Relaxed surfaces of Cu2FeGaO4 (P2/m)

Miller indices refer to the conventional cell with roughly a = 5.2 Å, b = 3.0 Å, c = 6.0 Å, beta = 106.9°. A slab's termination, or an adsorbate's site, needn't be the most stable one. Unless it was free, the lattice is the bulk crystal's, which may come from another functional.

A (11-1) slab with OH added as an adsorbate (24 Cu, 12 Fe, 12 Ga, 1 H and 49 O atoms, net moment 1 μB), relaxed in r2SCAN with the first 32 atoms held:
98
Lattice="6.6777 0 0 2.5013 21.4578 0 0 0 20.2056" pbc="T T F"
O 2.379 1.289 5.889
O 1.086 3.89 5.927
O 6.342 6.653 5.879
O 5.05 9.254 5.925
O 3.631 12.02 5.893
O 2.337 14.619 5.931
O 7.594 17.38 5.881
O 6.302 19.98 5.921
Cu 3.965 2.053 6.422
Fe 6.187 4.833 6.427
Cu 1.251 7.412 6.416
Fe 3.471 10.196 6.432
Cu 5.217 12.782 6.426
Fe 7.436 15.56 6.431
Cu 2.503 18.139 6.416
Fe 4.722 20.922 6.428
Ga 0.765 2.097 6.48
Cu 2.63 4.703 6.466
Ga 4.733 7.463 6.475
Cu 6.593 10.069 6.465
Ga 2.015 12.827 6.484
Cu 3.881 15.433 6.469
Ga 5.985 18.191 6.476
Cu 7.844 20.795 6.462
O 5.602 2.823 6.792
O 2.888 8.184 6.778
O 6.854 13.552 6.795
O 4.14 18.912 6.778
O 0.254 0.189 6.86
O 4.221 5.555 6.861
O 1.505 10.918 6.862
O 5.473 16.282 6.864
O 1.043 2.219 8.397
O 6.347 4.943 8.389
O 5.006 7.58 8.395
O 3.632 10.319 8.397
O 2.3 12.946 8.399
O 7.627 15.68 8.389
O 6.265 18.314 8.383
O 4.881 21.044 8.383
Cu 3.963 0.344 8.84
Cu 2.606 3.034 8.848
Fe 3.223 8.395 8.842
Ga 1.872 11.084 8.849
Cu 5.215 11.087 8.846
Cu 3.868 13.76 8.836
Cu 7.816 19.131 8.836
Ga 0.631 0.346 8.854
Fe 5.949 3.034 8.863
Cu 1.248 5.716 8.853
Ga 4.588 5.717 8.852
Cu 6.567 8.4 8.852
Fe 7.21 13.791 8.853
Cu 2.522 16.451 8.923
Ga 5.818 16.459 8.874
Fe 4.458 19.08 8.878
O 5.539 1.115 9.303
O 4.165 3.856 9.307
O 2.826 6.492 9.313
O 1.453 9.217 9.304
O 6.798 11.848 9.303
O 5.432 14.563 9.289
O 2.683 19.956 9.297
O 4.102 17.229 9.367
O 0.976 0.528 10.846
O 4.95 5.884 10.842
O 2.249 11.244 10.843
O 6.292 16.561 10.789
O 4.823 19.429 10.826
O 6.282 3.256 10.923
O 3.572 8.613 10.914
O 7.553 13.961 10.925
Cu 2.571 1.365 11.245
Ga 4.44 3.967 11.227
Cu 6.542 6.733 11.235
Ga 1.729 9.34 11.222
Cu 3.843 12.086 11.228
Ga 5.683 14.714 11.217
Cu 2.495 14.788 11.238
Ga 2.975 20.044 11.217
Fe 5.703 1.227 11.271
Cu 1.242 4.022 11.288
Fe 2.99 6.603 11.275
Cu 5.205 9.394 11.277
Fe 6.971 11.988 11.265
Cu 7.861 17.41 11.26
Cu 6.444 20.139 11.309
Fe 4.466 17.434 11.629
O 4.121 2.177 11.772
O 2.83 4.783 11.819
O 1.41 7.546 11.772
O 6.794 10.158 11.801
O 5.381 12.906 11.758
O 4.08 15.51 11.774
O 2.706 18.268 11.794
O 8.046 20.869 11.82
O 5.536 17.834 13.104
H 5.137 18.105 13.935

A (11-1) slab with O added as an adsorbate (24 Cu, 12 Fe, 12 Ga and 49 O atoms), relaxed in r2SCAN with the first 32 atoms held:
97
Lattice="6.6777 0 0 2.5013 21.4578 0 0 0 20.2056" pbc="T T F"
O 2.379 1.289 5.889
O 1.086 3.89 5.927
O 6.342 6.653 5.879
O 5.05 9.254 5.925
O 3.631 12.02 5.893
O 2.337 14.619 5.931
O 7.594 17.38 5.881
O 6.302 19.98 5.921
Cu 3.965 2.053 6.422
Fe 6.187 4.833 6.427
Cu 1.251 7.412 6.416
Fe 3.471 10.196 6.432
Cu 5.217 12.782 6.426
Fe 7.436 15.56 6.431
Cu 2.503 18.139 6.416
Fe 4.722 20.922 6.428
Ga 0.765 2.097 6.48
Cu 2.63 4.703 6.466
Ga 4.733 7.463 6.475
Cu 6.593 10.069 6.465
Ga 2.015 12.827 6.484
Cu 3.881 15.433 6.469
Ga 5.985 18.191 6.476
Cu 7.844 20.795 6.462
O 5.602 2.823 6.792
O 2.888 8.184 6.778
O 6.854 13.552 6.795
O 4.14 18.912 6.778
O 0.254 0.189 6.86
O 4.221 5.555 6.861
O 1.505 10.918 6.862
O 5.473 16.282 6.864
O 1.085 2.232 8.369
O 6.365 4.953 8.38
O 5.014 7.579 8.389
O 3.628 10.317 8.393
O 2.281 12.942 8.4
O 7.577 15.666 8.396
O 6.254 18.316 8.408
O 4.92 21.043 8.378
Ga 0.638 0.359 8.804
Ga 4.601 5.71 8.846
Fe 3.233 8.391 8.843
Ga 1.869 11.073 8.849
Cu 3.849 13.745 8.84
Cu 2.479 16.445 8.822
Ga 5.817 16.442 8.849
Cu 4.008 0.368 8.886
Cu 2.667 3.022 8.861
Fe 6.034 3.058 8.941
Cu 1.263 5.732 8.851
Cu 6.578 8.389 8.854
Cu 5.209 11.074 8.853
Fe 7.179 13.754 8.852
Fe 4.471 19.14 8.889
Cu 7.806 19.18 8.861
O 2.848 6.486 9.326
O 1.459 9.208 9.312
O 6.79 11.831 9.311
O 5.402 14.566 9.299
O 4.05 17.209 9.292
O 5.613 1.107 9.429
O 4.22 3.849 9.369
O 2.684 20.017 9.4
O 1.483 0.795 10.593
O 5.014 5.934 10.833
O 2.242 11.24 10.839
O 6.133 16.566 10.839
O 6.4 3.335 10.888
O 3.596 8.622 10.898
O 7.508 13.954 10.926
O 4.654 19.239 10.93
Cu 6.598 6.775 11.238
Ga 1.75 9.348 11.229
Cu 3.827 12.079 11.245
Ga 5.66 14.666 11.223
Cu 2.921 1.65 11.256
Cu 1.351 4.084 11.287
Ga 4.591 4.066 11.287
Fe 3.028 6.634 11.288
Cu 5.228 9.389 11.279
Fe 6.948 11.961 11.276
Cu 2.464 14.707 11.302
Fe 4.14 17.253 11.265
Cu 7.713 17.362 11.291
Ga 2.779 19.915 11.342
Cu 6.255 19.992 11.298
Fe 5.621 1.143 11.409
O 0.772 0.324 11.783
O 1.455 7.569 11.81
O 6.808 10.143 11.83
O 5.363 12.886 11.795
O 4.047 15.449 11.839
O 7.794 20.744 11.806
O 2.929 4.828 11.857
O 2.557 18.149 11.883
O 4.351 2.36 12.086

A (11-1) slab with O added as an adsorbate (24 Cu, 12 Fe, 12 Ga and 49 O atoms, net moment 2 μB), relaxed in r2SCAN with the first 32 atoms held:
97
Lattice="6.6777 0 0 2.5013 21.4578 0 0 0 20.2056" pbc="T T F"
O 2.379 1.289 5.889
O 1.086 3.89 5.927
O 6.342 6.653 5.879
O 5.05 9.254 5.925
O 3.631 12.02 5.893
O 2.337 14.619 5.931
O 7.594 17.38 5.881
O 6.302 19.98 5.921
Cu 3.965 2.053 6.422
Fe 6.187 4.833 6.427
Cu 1.251 7.412 6.416
Fe 3.471 10.196 6.432
Cu 5.217 12.782 6.426
Fe 7.436 15.56 6.431
Cu 2.503 18.139 6.416
Fe 4.722 20.922 6.428
Ga 0.765 2.097 6.48
Cu 2.63 4.703 6.466
Ga 4.733 7.463 6.475
Cu 6.593 10.069 6.465
Ga 2.015 12.827 6.484
Cu 3.881 15.433 6.469
Ga 5.985 18.191 6.476
Cu 7.844 20.795 6.462
O 5.602 2.823 6.792
O 2.888 8.184 6.778
O 6.854 13.552 6.795
O 4.14 18.912 6.778
O 0.254 0.189 6.86
O 4.221 5.555 6.861
O 1.505 10.918 6.862
O 5.473 16.282 6.864
O 1.036 2.221 8.387
O 6.347 4.924 8.39
O 5.007 7.574 8.396
O 3.631 10.313 8.397
O 2.294 12.947 8.402
O 7.599 15.676 8.395
O 6.259 18.311 8.394
O 4.895 21.064 8.392
Ga 0.599 0.361 8.846
Cu 2.594 3.038 8.847
Fe 5.893 2.977 8.831
Fe 3.224 8.382 8.848
Fe 4.479 19.139 8.832
Cu 7.822 19.131 8.842
Cu 3.976 0.36 8.913
Cu 1.254 5.686 8.858
Ga 4.601 5.707 8.852
Cu 6.566 8.395 8.855
Ga 1.876 11.077 8.856
Cu 5.213 11.076 8.856
Cu 3.856 13.768 8.854
Fe 7.199 13.768 8.864
Cu 2.499 16.455 8.851
Ga 5.836 16.451 8.853
O 4.156 3.851 9.301
O 2.83 6.475 9.316
O 1.453 9.209 9.306
O 6.794 11.844 9.311
O 5.417 14.59 9.312
O 4.077 17.233 9.314
O 2.712 19.942 9.288
O 5.562 1.118 9.408
O 1.028 0.522 10.809
O 4.961 5.855 10.846
O 2.242 11.238 10.845
O 6.199 16.624 10.845
O 6.31 3.241 10.858
O 3.575 8.597 10.908
O 7.532 13.983 10.929
O 4.82 19.361 10.915
Cu 2.66 1.304 11.189
Ga 4.457 3.934 11.219
Cu 6.553 6.705 11.239
Ga 1.735 9.322 11.223
Cu 3.83 12.094 11.24
Ga 5.687 14.707 11.23
Cu 7.785 17.484 11.234
Ga 2.971 20.086 11.209
Cu 6.447 20.196 11.202
Cu 1.259 3.992 11.292
Fe 2.994 6.568 11.278
Cu 5.21 9.371 11.276
Fe 6.949 11.963 11.276
Cu 2.491 14.76 11.286
Fe 4.239 17.355 11.274
Fe 5.94 1.345 11.474
O 4.204 2.112 11.702
O 8.034 20.948 11.705
O 2.85 4.735 11.822
O 1.422 7.522 11.768
O 6.797 10.135 11.809
O 5.37 12.915 11.777
O 4.075 15.532 11.812
O 2.65 18.299 11.764
O 6.547 1.629 12.946

A (11-1) slab with O2H added as an adsorbate (24 Cu, 12 Fe, 12 Ga, 1 H and 50 O atoms, net moment 3 μB), relaxed in r2SCAN with the first 32 atoms held:
99
Lattice="6.6777 0 0 2.5013 21.4578 0 0 0 20.2056" pbc="T T F"
O 2.379 1.289 5.889
O 1.086 3.89 5.927
O 6.342 6.653 5.879
O 5.05 9.254 5.925
O 3.631 12.02 5.893
O 2.337 14.619 5.931
O 7.594 17.38 5.881
O 6.302 19.98 5.921
Cu 3.965 2.053 6.422
Fe 6.187 4.833 6.427
Cu 1.251 7.412 6.416
Fe 3.471 10.196 6.432
Cu 5.217 12.782 6.426
Fe 7.436 15.56 6.431
Cu 2.503 18.139 6.416
Fe 4.722 20.922 6.428
Ga 0.765 2.097 6.48
Cu 2.63 4.703 6.466
Ga 4.733 7.463 6.475
Cu 6.593 10.069 6.465
Ga 2.015 12.827 6.484
Cu 3.881 15.433 6.469
Ga 5.985 18.191 6.476
Cu 7.844 20.795 6.462
O 5.602 2.823 6.792
O 2.888 8.184 6.778
O 6.854 13.552 6.795
O 4.14 18.912 6.778
O 0.254 0.189 6.86
O 4.221 5.555 6.861
O 1.505 10.918 6.862
O 5.473 16.282 6.864
O 1.042 2.217 8.399
O 6.345 4.946 8.391
O 5.006 7.582 8.393
O 3.648 10.334 8.395
O 2.291 12.947 8.391
O 7.602 15.659 8.392
O 6.259 18.303 8.396
O 4.882 21.042 8.394
Fe 3.231 8.408 8.84
Cu 6.567 8.404 8.844
Ga 1.87 11.088 8.845
Fe 7.174 13.738 8.837
Fe 4.477 19.113 8.849
Ga 0.624 0.347 8.853
Cu 3.962 0.347 8.854
Cu 2.604 3.037 8.852
Fe 5.947 3.038 8.86
Cu 1.246 5.725 8.85
Ga 4.583 5.721 8.852
Cu 5.228 11.1 8.91
Cu 3.854 13.759 8.854
Cu 2.504 16.425 8.864
Ga 5.845 16.437 8.853
Cu 7.82 19.12 8.856
O 5.544 1.113 9.311
O 4.164 3.859 9.31
O 2.823 6.502 9.313
O 1.454 9.221 9.289
O 5.418 14.576 9.3
O 4.082 17.205 9.322
O 2.706 19.937 9.306
O 6.817 11.853 9.421
O 0.994 0.507 10.844
O 4.945 5.894 10.843
O 2.254 11.262 10.812
O 6.22 16.581 10.841
O 6.282 3.253 10.927
O 3.563 8.638 10.905
O 7.565 13.949 10.888
O 4.829 19.323 10.911
Cu 2.581 1.363 11.238
Ga 4.437 3.978 11.229
Cu 6.529 6.762 11.232
Ga 1.717 9.366 11.204
Cu 5.183 9.48 11.212
Cu 3.908 12.024 11.183
Ga 5.718 14.659 11.22
Cu 7.81 17.433 11.235
Ga 2.988 20.05 11.224
Fe 5.701 1.235 11.275
Cu 1.24 4.03 11.285
Fe 2.973 6.622 11.273
Cu 2.53 14.697 11.296
Fe 4.251 17.294 11.283
Cu 6.463 20.099 11.277
Fe 7.165 12.073 11.362
O 6.778 10.252 11.732
O 5.481 12.813 11.662
O 4.121 2.184 11.776
O 2.824 4.799 11.815
O 1.391 7.584 11.772
O 4.115 15.458 11.827
O 2.677 18.249 11.77
O 8.05 20.863 11.809
O 7.78 12.336 13.009
H 6.731 10.901 13.583
O 6.966 11.757 14.003

A (11-1) slab with O2H added as an adsorbate (24 Cu, 12 Fe, 12 Ga, 1 H and 50 O atoms, net moment 1 μB), relaxed in r2SCAN with the first 32 atoms held:
99
Lattice="6.6777 0 0 2.5013 21.4578 0 0 0 20.2056" pbc="T T F"
O 2.379 1.289 5.889
O 1.086 3.89 5.927
O 6.342 6.653 5.879
O 5.05 9.254 5.925
O 3.631 12.02 5.893
O 2.337 14.619 5.931
O 7.594 17.38 5.881
O 6.302 19.98 5.921
Cu 3.965 2.053 6.422
Fe 6.187 4.833 6.427
Cu 1.251 7.412 6.416
Fe 3.471 10.196 6.432
Cu 5.217 12.782 6.426
Fe 7.436 15.56 6.431
Cu 2.503 18.139 6.416
Fe 4.722 20.922 6.428
Ga 0.765 2.097 6.48
Cu 2.63 4.703 6.466
Ga 4.733 7.463 6.475
Cu 6.593 10.069 6.465
Ga 2.015 12.827 6.484
Cu 3.881 15.433 6.469
Ga 5.985 18.191 6.476
Cu 7.844 20.795 6.462
O 5.602 2.823 6.792
O 2.888 8.184 6.778
O 6.854 13.552 6.795
O 4.14 18.912 6.778
O 0.254 0.189 6.86
O 4.221 5.555 6.861
O 1.505 10.918 6.862
O 5.473 16.282 6.864
O 1.043 2.216 8.398
O 6.349 4.942 8.39
O 5.01 7.576 8.393
O 3.656 10.331 8.397
O 2.296 12.945 8.396
O 7.592 15.663 8.386
O 6.256 18.308 8.395
O 4.881 21.045 8.392
Cu 2.607 3.032 8.849
Cu 1.251 5.715 8.848
Ga 4.586 5.713 8.849
Fe 3.232 8.401 8.836
Cu 6.576 8.386 8.835
Cu 3.847 13.769 8.845
Fe 4.475 19.117 8.845
Ga 0.623 0.348 8.851
Cu 3.962 0.347 8.852
Fe 5.948 3.034 8.857
Ga 1.858 11.081 8.859
Cu 5.222 11.101 8.944
Fe 7.172 13.722 8.879
Cu 2.492 16.439 8.852
Ga 5.843 16.44 8.85
Cu 7.817 19.124 8.854
O 5.544 1.111 9.309
O 4.168 3.85 9.306
O 2.83 6.49 9.308
O 1.461 9.195 9.281
O 5.397 14.584 9.31
O 4.073 17.214 9.312
O 2.703 19.941 9.304
O 6.821 11.854 9.394
O 0.992 0.511 10.842
O 4.953 5.873 10.84
O 2.317 11.2 10.791
O 7.55 14.079 10.841
O 6.192 16.623 10.84
O 6.285 3.244 10.926
O 3.577 8.598 10.911
O 4.824 19.338 10.909
Cu 2.581 1.36 11.239
Ga 4.441 3.963 11.227
Cu 6.547 6.714 11.231
Ga 1.718 9.321 11.206
Cu 5.211 9.386 11.247
Ga 5.709 14.689 11.224
Cu 2.485 14.859 11.242
Cu 7.794 17.459 11.232
Ga 2.984 20.059 11.222
Fe 5.704 1.234 11.274
Cu 1.244 4.016 11.286
Fe 2.998 6.599 11.271
Cu 3.91 12.018 11.291
Fe 4.247 17.321 11.273
Cu 6.461 20.108 11.279
Fe 7.192 12.045 11.541
O 4.123 2.175 11.779
O 2.831 4.777 11.816
O 1.413 7.525 11.761
O 6.794 10.141 11.756
O 5.455 12.888 11.791
O 2.668 18.263 11.772
O 8.048 20.867 11.814
O 4.1 15.494 11.851
O 2.899 12.363 13.159
O 1.473 12.491 13.158
H 3.187 13.24 13.464

A (11-1) slab with O2H added as an adsorbate (24 Cu, 12 Fe, 12 Ga, 1 H and 50 O atoms, net moment 1 μB), relaxed in r2SCAN with the first 32 atoms held:
99
Lattice="6.6777 0 0 2.5013 21.4578 0 0 0 20.2056" pbc="T T F"
O 2.379 1.289 5.889
O 1.086 3.89 5.927
O 6.342 6.653 5.879
O 5.05 9.254 5.925
O 3.631 12.02 5.893
O 2.337 14.619 5.931
O 7.594 17.38 5.881
O 6.302 19.98 5.921
Cu 3.965 2.053 6.422
Fe 6.187 4.833 6.427
Cu 1.251 7.412 6.416
Fe 3.471 10.196 6.432
Cu 5.217 12.782 6.426
Fe 7.436 15.56 6.431
Cu 2.503 18.139 6.416
Fe 4.722 20.922 6.428
Ga 0.765 2.097 6.48
Cu 2.63 4.703 6.466
Ga 4.733 7.463 6.475
Cu 6.593 10.069 6.465
Ga 2.015 12.827 6.484
Cu 3.881 15.433 6.469
Ga 5.985 18.191 6.476
Cu 7.844 20.795 6.462
O 5.602 2.823 6.792
O 2.888 8.184 6.778
O 6.854 13.552 6.795
O 4.14 18.912 6.778
O 0.254 0.189 6.86
O 4.221 5.555 6.861
O 1.505 10.918 6.862
O 5.473 16.282 6.864
O 1.044 2.213 8.394
O 6.368 4.956 8.388
O 5.006 7.581 8.388
O 3.631 10.311 8.39
O 2.295 12.95 8.4
O 7.599 15.671 8.393
O 6.258 18.306 8.395
O 4.881 21.045 8.392
Ga 0.619 0.349 8.849
Cu 3.961 0.353 8.848
Cu 2.612 3.018 8.832
Cu 6.557 8.409 8.836
Fe 4.478 19.123 8.845
Fe 5.958 3.052 8.855
Ga 4.561 5.719 8.86
Fe 3.197 8.357 8.855
Cu 5.216 11.048 8.886
Ga 1.883 11.078 8.85
Cu 3.857 13.767 8.852
Fe 7.198 13.764 8.854
Cu 2.5 16.444 8.855
Ga 5.839 16.444 8.854
Cu 7.82 19.123 8.853
Cu 1.243 5.742 8.956
O 5.544 1.113 9.302
O 4.17 3.831 9.282
O 1.43 9.229 9.3
O 6.794 11.844 9.313
O 5.419 14.58 9.313
O 4.079 17.216 9.315
O 2.705 19.938 9.304
O 2.845 6.5 9.39
O 0.993 0.505 10.838
O 5.02 5.822 10.786
O 3.578 8.695 10.846
O 2.252 11.263 10.836
O 6.207 16.607 10.842
O 6.284 3.229 10.917
O 7.546 13.985 10.926
O 4.825 19.335 10.91
Cu 2.58 1.354 11.236
Ga 4.418 3.963 11.208
Cu 6.613 6.657 11.241
Ga 1.743 9.327 11.212
Cu 3.855 12.083 11.235
Ga 5.697 14.699 11.231
Cu 7.799 17.456 11.236
Ga 2.981 20.063 11.222
Fe 5.701 1.238 11.266
Cu 1.237 4.02 11.252
Cu 5.196 9.488 11.283
Fe 6.992 11.987 11.274
Cu 2.503 14.758 11.29
Fe 4.243 17.33 11.277
Cu 6.459 20.11 11.279
Fe 3.177 6.672 11.538
O 4.119 2.172 11.77
O 2.815 4.777 11.776
O 1.451 7.536 11.776
O 6.825 10.172 11.83
O 5.393 12.906 11.783
O 4.09 15.509 11.831
O 2.665 18.269 11.777
O 8.046 20.87 11.812
O 5.392 7.695 12.813
O 4.146 7.061 13.172
H 5.835 7.801 13.67

A (11-1) slab (24 Cu, 12 Fe, 12 Ga and 48 O atoms), relaxed in r2SCAN with the first 32 atoms held:
96
Lattice="6.6777 0 0 2.5013 21.4578 0 0 0 20.2056" pbc="T T F"
O 2.379 1.289 5.889
O 1.086 3.89 5.927
O 6.342 6.653 5.879
O 5.05 9.254 5.925
O 3.631 12.02 5.893
O 2.337 14.619 5.931
O 7.594 17.38 5.881
O 6.302 19.98 5.921
Cu 3.965 2.053 6.422
Fe 6.187 4.833 6.427
Cu 1.251 7.412 6.416
Fe 3.471 10.196 6.432
Cu 5.217 12.782 6.426
Fe 7.436 15.56 6.431
Cu 2.503 18.139 6.416
Fe 4.722 20.922 6.428
Ga 0.765 2.097 6.48
Cu 2.63 4.703 6.466
Ga 4.733 7.463 6.475
Cu 6.593 10.069 6.465
Ga 2.015 12.827 6.484
Cu 3.881 15.433 6.469
Ga 5.985 18.191 6.476
Cu 7.844 20.795 6.462
O 5.602 2.823 6.792
O 2.888 8.184 6.778
O 6.854 13.552 6.795
O 4.14 18.912 6.778
O 0.254 0.189 6.86
O 4.221 5.555 6.861
O 1.505 10.918 6.862
O 5.473 16.282 6.864
O 1.044 2.217 8.397
O 6.347 4.942 8.39
O 5.007 7.579 8.394
O 3.631 10.317 8.396
O 2.294 12.946 8.401
O 7.598 15.671 8.393
O 6.258 18.308 8.395
O 4.882 21.046 8.392
Fe 3.225 8.393 8.846
Fe 4.477 19.123 8.845
Cu 3.962 0.35 8.852
Ga 0.623 0.351 8.85
Cu 2.606 3.035 8.85
Fe 5.948 3.037 8.857
Cu 1.248 5.714 8.852
Ga 4.587 5.716 8.851
Cu 6.567 8.398 8.854
Ga 1.874 11.08 8.854
Cu 5.213 11.078 8.855
Cu 3.857 13.765 8.854
Fe 7.2 13.767 8.862
Cu 2.5 16.443 8.855
Ga 5.839 16.445 8.854
Cu 7.818 19.127 8.853
O 5.544 1.114 9.309
O 4.167 3.853 9.309
O 2.827 6.488 9.313
O 1.453 9.214 9.306
O 6.794 11.842 9.311
O 5.418 14.582 9.312
O 4.078 17.218 9.315
O 2.704 19.943 9.305
O 0.993 0.513 10.841
O 4.953 5.878 10.841
O 2.243 11.241 10.844
O 6.204 16.608 10.844
O 6.286 3.247 10.927
O 3.572 8.607 10.911
O 7.537 13.976 10.93
O 4.824 19.338 10.911
Cu 2.583 1.363 11.238
Ga 4.442 3.969 11.228
Cu 6.545 6.729 11.235
Ga 1.732 9.334 11.224
Cu 3.833 12.092 11.241
Ga 5.692 14.698 11.231
Cu 7.796 17.458 11.236
Ga 2.983 20.064 11.222
Fe 5.703 1.239 11.273
Cu 1.246 4.019 11.288
Fe 2.988 6.598 11.275
Cu 5.209 9.38 11.279
Fe 6.953 11.967 11.276
Cu 2.496 14.749 11.29
Fe 4.239 17.328 11.276
Cu 6.46 20.111 11.278
O 4.123 2.179 11.781
O 2.833 4.778 11.824
O 1.412 7.541 11.775
O 6.795 10.142 11.817
O 5.373 12.908 11.783
O 4.083 15.508 11.827
O 2.663 18.271 11.775
O 8.047 20.872 11.815
